Relaxed crystal structures

La2MgSnTe6 (P63/mmc), relaxed in r2SCAN+rVV10:
{"group": "P6_3/mmc", "cell": {"a": 4.544, "c": 40.184}, "sites": [["La", "4f", "1/3", "2/3", 0.5983], ["Mg", "2c", "1/3", "2/3", 0.25], ["Sn", "2a", 0, 0, 0], ["Te", "4e", 0, 0, 0.1392], ["Te", "4f", "1/3", "2/3", 0.0456], ["Te", "4f", "1/3", "2/3", 0.7144]]}

La2MgSnTe6 (P4mm), relaxed in r2SCAN+rVV10:
{"group": "P4mm", "cell": {"a": 4.488, "c": 15.4}, "sites": [["Te", "2c", 0.5, 0, 0], ["La", "1a", 0, 0, 0.1645], ["Te", "1b", 0.5, 0.5, 0.2199], ["Te", "1a", 0, 0, 0.3865], ["Mg", "1b", 0.5, 0.5, 0.4047], ["Sn", "1a", 0, 0, 0.5837], ["Te", "1b", 0.5, 0.5, 0.5952], ["Te", "1a", 0, 0, 0.7838], ["La", "1b", 0.5, 0.5, 0.8361]]}

La2MgSnTe6 (C2/m), relaxed in r2SCAN+rVV10:
{"group": "C2/m", "cell": {"a": 13.99, "b": 4.358, "c": 10.366, "beta": 87.57}, "sites": [["Mg", "2a", 0, 0, 0], ["Sn", "2c", 0, 0, 0.5], ["La", "4i", 0.7542, 0, 0.2411], ["Te", "4i", 0.0831, 0, 0.246], ["Te", "4i", 0.3586, 0, 0.049], ["Te", "4i", 0.3519, 0, 0.4519]]}

La2MgSnTe6 (Pmm2), relaxed in r2SCAN+rVV10:
{"group": "Pmm2", "cell": {"a": 4.558, "b": 4.504, "c": 125.66}, "sites": [["Te", "1c", 0.5, 0, 0.9993], ["Te", "1b", 0, 0.5, 0.0007], ["Mg", "1a", 0, 0, 0.0162], ["Te", "1c", 0.5, 0, 0.0299], ["Mg", "1d", 0.5, 0.5, 0.0431], ["Te", "1b", 0, 0.5, 0.0558], ["Mg", "1a", 0, 0, 0.0688], ["Te", "1c", 0.5, 0, 0.0815], ["Mg", "1d", 0.5, 0.5, 0.0946], ["Te", "1b", 0, 0.5, 0.1073], ["Mg", "1a", 0, 0, 0.1204], ["Te", "1c", 0.5, 0, 0.1331], ["Mg", "1d", 0.5, 0.5, 0.1462], ["Te", "1b", 0, 0.5, 0.1589], ["Mg", "1a", 0, 0, 0.172], ["Te", "1c", 0.5, 0, 0.1847], ["Mg", "1d", 0.5, 0.5, 0.1978], ["Te", "1b", 0, 0.5, 0.2106], ["La", "1a", 0, 0, 0.2294], ["Te", "1d", 0.5, 0.5, 0.2361], ["Te", "1a", 0, 0, 0.2557], ["La", "1d", 0.5, 0.5, 0.2626], ["Te", "1c", 0.5, 0, 0.2827], ["Te", "1b", 0, 0.5, 0.2827], ["La", "1a", 0, 0, 0.3028], ["Te", "1d", 0.5, 0.5, 0.3097], ["Te", "1a", 0, 0, 0.3293], ["La", "1d", 0.5, 0.5, 0.3362], ["Te", "1c", 0.5, 0, 0.3563], ["Te", "1b", 0, 0.5, 0.3563], ["La", "1a", 0, 0, 0.3764], ["Te", "1d", 0.5, 0.5, 0.3833], ["Te", "1a", 0, 0, 0.4029], ["La", "1d", 0.5, 0.5, 0.4097], ["Te", "1c", 0.5, 0, 0.4299], ["Te", "1b", 0, 0.5, 0.4299], ["La", "1a", 0, 0, 0.45], ["Te", "1d", 0.5, 0.5, 0.4569], ["Te", "1a", 0, 0, 0.4765], ["La", "1d", 0.5, 0.5, 0.4834], ["Te", "1c", 0.5, 0, 0.5035], ["Te", "1b", 0, 0.5, 0.5035], ["La", "1a", 0, 0, 0.5236], ["Te", "1d", 0.5, 0.5, 0.5296], ["Te", "1a", 0, 0, 0.5519], ["Sn", "1d", 0.5, 0.5, 0.5537], ["Sn", "1a", 0, 0, 0.5781], ["Te", "1d", 0.5, 0.5, 0.5787], ["Te", "1a", 0, 0, 0.6034], ["Sn", "1d", 0.5, 0.5, 0.6036], ["Sn", "1a", 0, 0, 0.6287], ["Te", "1d", 0.5, 0.5, 0.6288], ["Te", "1a", 0, 0, 0.6539], ["Sn", "1d", 0.5, 0.5, 0.654], ["Sn", "1a", 0, 0, 0.679], ["Te", "1d", 0.5, 0.5, 0.6792], ["Te", "1a", 0, 0, 0.7039], ["Sn", "1d", 0.5, 0.5, 0.7045], ["Sn", "1a", 0, 0, 0.729], ["Te", "1d", 0.5, 0.5, 0.7308], ["Te", "1a", 0, 0, 0.753], ["La", "1d", 0.5, 0.5, 0.7591], ["Te", "1c", 0.5, 0, 0.7792], ["Te", "1b", 0, 0.5, 0.7792], ["La", "1a", 0, 0, 0.7993], ["Te", "1d", 0.5, 0.5, 0.8062], ["Te", "1a", 0, 0, 0.8258], ["La", "1d", 0.5, 0.5, 0.8327], ["Te", "1c", 0.5, 0, 0.8528], ["Te", "1b", 0, 0.5, 0.8528], ["La", "1a", 0, 0, 0.8729], ["Te", "1d", 0.5, 0.5, 0.8798], ["Te", "1a", 0, 0, 0.8994], ["La", "1d", 0.5, 0.5, 0.9063], ["Te", "1c", 0.5, 0, 0.9264], ["Te", "1b", 0, 0.5, 0.9264], ["La", "1a", 0, 0, 0.9465], ["Te", "1d", 0.5, 0.5, 0.9534], ["Te", "1a", 0, 0, 0.973], ["La", "1d", 0.5, 0.5, 0.9798]]}

La2MgSnTe6 (P21/m), relaxed in r2SCAN+rVV10:
{"group": "P2_1/m", "cell": {"a": 9.014, "b": 4.5, "c": 15.337, "beta": 90.57}, "sites": [["Te", "2e", 0.1228, 0.75, 0.0001], ["Te", "2e", 0.6275, 0.75, 0.9998], ["La", "2e", 0.3766, 0.75, 0.1644], ["La", "2e", 0.8786, 0.75, 0.1661], ["Te", "2e", 0.1271, 0.25, 0.2231], ["Te", "2e", 0.6299, 0.25, 0.2129], ["Mg", "2e", 0.1017, 0.25, 0.4109], ["Sn", "2e", 0.6103, 0.25, 0.4087], ["Te", "2e", 0.3685, 0.75, 0.3853], ["Te", "2e", 0.883, 0.75, 0.3999]]}

MgTe (P4/nmm), no spin, relaxed in r2SCAN+rVV10:
{"group": "P4/nmm", "origin": 1, "cell": {"a": 4.774, "c": 5.514}, "sites": [["Mg", "2a", 0, 0, 0], ["Te", "2c", 0, 0.5, 0.2755]]}

La2MgSnTe6 (Pm), relaxed in r2SCAN+rVV10:
{"group": "Pm", "cell": {"a": 4.55, "b": 4.528, "c": 125.554, "beta": 88.99}, "sites": [["Te", "1b", 0.03, 0.5, 0], ["Te", "1a", 0.52, 0, 0.0003], ["Sn", "1b", 0.6393, 0.5, 0.0191], ["Te", "1a", 0.9889, 0, 0.0296], ["Mg", "1a", 0.487, 0, 0.0429], ["Te", "1b", 0.4608, 0.5, 0.0557], ["Mg", "1b", 0.9544, 0.5, 0.0686], ["Te", "1a", 0.9504, 0, 0.0814], ["Mg", "1a", 0.4442, 0, 0.0943], ["Te", "1b", 0.4382, 0.5, 0.1072], ["Mg", "1b", 0.932, 0.5, 0.1201], ["Te", "1a", 0.9262, 0, 0.1329], ["Mg", "1a", 0.42, 0, 0.1458], ["Te", "1b", 0.4142, 0.5, 0.1587], ["Mg", "1b", 0.908, 0.5, 0.1716], ["Te", "1a", 0.9022, 0, 0.1844], ["Mg", "1a", 0.396, 0, 0.1974], ["Te", "1b", 0.3903, 0.5, 0.2102], ["Mg", "1b", 0.8841, 0.5, 0.2231], ["Te", "1a", 0.8785, 0, 0.236], ["La", "1a", 0.3696, 0, 0.2548], ["Te", "1b", 0.8664, 0.5, 0.2615], ["Te", "1a", 0.3572, 0, 0.2811], ["La", "1b", 0.8539, 0.5, 0.288], ["Te", "1b", 0.3443, 0.5, 0.3081], ["Te", "1a", 0.8443, 0, 0.3081], ["La", "1a", 0.3346, 0, 0.3282], ["Te", "1b", 0.8313, 0.5, 0.335], ["Te", "1a", 0.3221, 0, 0.3546], ["La", "1b", 0.8188, 0.5, 0.3615], ["Te", "1b", 0.309, 0.5, 0.3816], ["Te", "1a", 0.8091, 0, 0.3816], ["La", "1a", 0.2993, 0, 0.4017], ["Te", "1b", 0.796, 0.5, 0.4086], ["Te", "1a", 0.2866, 0, 0.4282], ["La", "1b", 0.7833, 0.5, 0.4351], ["Te", "1b", 0.2734, 0.5, 0.4552], ["Te", "1a", 0.7734, 0, 0.4552], ["La", "1a", 0.2636, 0, 0.4753], ["Te", "1b", 0.7603, 0.5, 0.4822], ["Te", "1a", 0.2507, 0, 0.5018], ["La", "1b", 0.7473, 0.5, 0.5087], ["Te", "1b", 0.2377, 0.5, 0.5288], ["Te", "1a", 0.7374, 0, 0.5287], ["La", "1a", 0.2263, 0, 0.5489], ["Te", "1b", 0.7239, 0.5, 0.5549], ["Te", "1a", 0.2173, 0, 0.577], ["Sn", "1b", 0.7595, 0.5, 0.5789], ["Sn", "1a", 0.2461, 0, 0.6036], ["Te", "1b", 0.7055, 0.5, 0.6041], ["Te", "1a", 0.1972, 0, 0.6288], ["Sn", "1b", 0.735, 0.5, 0.629], ["Sn", "1a", 0.225, 0, 0.6542], ["Te", "1b", 0.6833, 0.5, 0.6542], ["Te", "1a", 0.171, 0, 0.6796], ["Sn", "1b", 0.7091, 0.5, 0.6794], ["Te", "1b", 0.6541, 0.5, 0.7043], ["Sn", "1a", 0.1938, 0, 0.7048], ["Sn", "1b", 0.6817, 0.5, 0.7295], ["Te", "1a", 0.1375, 0, 0.7314], ["Te", "1b", 0.6217, 0.5, 0.7535], ["La", "1a", 0.1182, 0, 0.7595], ["Te", "1b", 0.1096, 0.5, 0.7796], ["Te", "1a", 0.6093, 0, 0.7796], ["La", "1b", 0.5994, 0.5, 0.7997], ["Te", "1a", 0.096, 0, 0.8066], ["Te", "1b", 0.5861, 0.5, 0.8262], ["La", "1a", 0.0827, 0, 0.8331], ["Te", "1b", 0.0728, 0.5, 0.8532], ["Te", "1a", 0.5728, 0, 0.8532], ["La", "1b", 0.563, 0.5, 0.8733], ["Te", "1a", 0.0596, 0, 0.8802], ["Te", "1b", 0.5498, 0.5, 0.8998], ["La", "1a", 0.0464, 0, 0.9066], ["Te", "1b", 0.0366, 0.5, 0.9267], ["Te", "1a", 0.5367, 0, 0.9268], ["La", "1b", 0.5268, 0.5, 0.9468], ["Te", "1a", 0.0236, 0, 0.9537], ["Te", "1b", 0.5158, 0.5, 0.9733], ["La", "1a", 0.0136, 0, 0.9802]]}

La2MgSnTe6 (P4/nmm), relaxed in r2SCAN+rVV10:
{"group": "P4/nmm", "origin": 1, "cell": {"a": 4.493, "c": 122.594}, "sites": [["Te", "2c", 0, 0.5, 0.99], ["La", "2c", 0, 0.5, 0.0173], ["Te", "4f", 0, 0, 0.0379], ["La", "2c", 0, 0.5, 0.9414], ["Te", "2c", 0, 0.5, 0.0658], ["Te", "2c", 0, 0.5, 0.9141], ["La", "2c", 0, 0.5, 0.0931], ["Te", "4f", 0, 0, 0.1137], ["La", "2c", 0, 0.5, 0.8656], ["Te", "2c", 0, 0.5, 0.1416], ["Te", "2c", 0, 0.5, 0.8383], ["La", "2c", 0, 0.5, 0.1689], ["Te", "4f", 0, 0, 0.1896], ["La", "2c", 0, 0.5, 0.7898], ["Te", "2c", 0, 0.5, 0.2175], ["Te", "2c", 0, 0.5, 0.7625], ["La", "2c", 0, 0.5, 0.2447], ["Te", "4f", 0, 0, 0.2654], ["La", "2c", 0, 0.5, 0.714], ["Te", "2c", 0, 0.5, 0.2926], ["Te", "2c", 0, 0.5, 0.6856], ["Mg", "2c", 0, 0.5, 0.3154], ["Mg", "2c", 0, 0.5, 0.6622], ["Te", "2c", 0, 0.5, 0.3384], ["Te", "2c", 0, 0.5, 0.6385], ["Mg", "2c", 0, 0.5, 0.3614], ["Mg", "2c", 0, 0.5, 0.6151], ["Te", "2c", 0, 0.5, 0.3848], ["Te", "2c", 0, 0.5, 0.591], ["Sn", "2c", 0, 0.5, 0.4097], ["Sn", "2c", 0, 0.5, 0.5644], ["Te", "2c", 0, 0.5, 0.4356], ["Te", "2c", 0, 0.5, 0.5388], ["Sn", "2c", 0, 0.5, 0.4612], ["Sn", "2c", 0, 0.5, 0.5128], ["Te", "2c", 0, 0.5, 0.4871]]}

La2MgSnTe6 (P21/c), relaxed in r2SCAN+rVV10:
{"group": "P2_1/c", "cell": {"a": 30.85, "b": 4.51, "c": 9.043, "beta": 98.04}, "sites": [["La", "4e", 0.069, 0.2496, 0.4079], ["La", "4e", 0.2341, 0.7503, 0.2364], ["Mg", "4e", 0.353, 0.2172, 0.5932], ["Sn", "4e", 0.4459, 0.7479, 0.8546], ["Te", "4e", 0.0402, 0.75, 0.1442], ["Te", "4e", 0.1518, 0.25, 0.1975], ["Te", "4e", 0.1516, 0.7487, 0.4474], ["Te", "4e", 0.2616, 0.2498, 0.4992], ["Te", "4e", 0.3465, 0.7219, 0.7954], ["Te", "4e", 0.4462, 0.2497, 0.5949]]}
